Relaxed structures from a DFT study of interstitial Hf in HfSi (Pnma)

They can include metastable forms and reference structures, such as a clean host or a free molecule. Learned potentials proposed many of the starting structures, and made any amorphous part.

A periodic cell (Hf49Si48), relaxed in r2SCAN:
97
Lattice="6.8676 0 10.4524 6.8676 0 -10.4524 6.8676 11.3133 0" pbc="T T T"
Si 13.457 10.354 -8.556
Hf 11.534 8.457 -8.459
Hf 9.1 2.819 -7.19
Si 7.161 0.935 -7.108
Hf 9.075 6.6 -7.137
Si 14.021 8.47 -7.12
Si 10.6 4.699 -5.968
Hf 5.656 2.828 -5.91
Hf 12.517 6.589 -5.886
Si 10.604 8.471 -5.928
Hf 12.532 10.357 -5.878
Hf 8.067 0.916 -4.579
Hf 8.077 4.714 -4.579
Hf 14.906 8.487 -4.588
Si 9.986 2.816 -4.476
Si 10.006 6.59 -4.487
Si 10.022 10.367 -4.474
Si 16.869 10.355 -4.49
Si 6.607 2.811 -3.4
Hf 4.699 0.886 -3.253
Hf 11.477 4.704 -3.254
Si 6.633 6.638 -3.347
Si 13.4 6.602 -3.347
Si 13.452 10.314 -3.349
Hf 11.504 0.923 -3.245
Hf 11.488 8.474 -3.249
Si 7.317 0.783 -1.966
Hf 15.875 6.724 -2.002
Hf 16.035 10.287 -1.953
Hf 9.111 2.777 -1.919
Si 7.134 4.673 -1.871
Si 13.977 4.759 -1.875
Hf 9.082 6.564 -1.946
Si 7.176 8.474 -1.874
Si 13.995 8.492 -1.883
Hf 9.099 10.366 -1.936
Hf 4.872 3.356 -1.461
Si 3.735 0.948 -0.726
Si 10.638 0.904 -0.701
Si 10.584 4.692 -0.712
Hf 5.628 6.595 -0.675
Si 10.559 8.461 -0.715
Si 17.481 8.46 -0.706
Hf 12.534 2.83 -0.637
Hf 12.507 6.616 -0.641
Hf 12.523 10.307 -0.637
Hf 19.422 10.331 -0.64
Hf 6.136 2.055 -0.139
Hf 1.214 0.936 0.669
Si 3.156 2.812 0.698
Hf 8.053 4.637 0.69
Hf 14.863 4.735 0.695
Si 9.977 6.566 0.733
Hf 8.059 8.456 0.665
Hf 14.922 8.506 0.667
Si 9.985 10.341 0.734
Si 16.962 10.297 0.742
Hf 8.267 0.807 0.782
Si 10.044 2.807 0.763
Si 16.826 6.671 0.825
Si 13.436 2.811 1.896
Hf 4.648 4.662 1.904
Si 6.563 6.557 1.866
Si 13.422 6.616 1.906
Si 13.443 10.356 1.928
Hf 11.524 0.915 1.985
Hf 11.513 4.714 1.96
Hf 11.492 8.479 1.961
Hf 4.596 0.867 2.065
Si 6.65 2.784 2.166
Hf 9.125 2.804 3.324
Si 14.02 4.713 3.35
Hf 9.079 6.604 3.252
Hf 15.997 10.344 3.297
Hf 9.085 10.363 3.281
Si 7.175 4.722 3.395
Si 14.029 8.49 3.361
Si 7.2 0.89 3.469
Si 3.714 0.933 4.549
Si 10.612 0.934 4.538
Si 10.576 4.722 4.465
Si 10.58 8.494 4.487
Hf 5.661 2.809 4.646
Hf 12.516 6.617 4.568
Hf 12.525 10.349 4.611
Hf 8.07 4.718 5.911
Si 9.938 6.668 5.911
Hf 14.961 8.499 5.893
Hf 8.105 0.943 5.952
Si 10.035 2.848 6.007
Hf 11.5 4.933 7.002
Si 13.449 10.363 7.134
Si 6.552 2.826 7.151
Hf 11.512 8.477 7.185
Hf 8.972 2.865 8.504
Si 7.142 0.921 8.6
Si 10.265 4.992 9.789
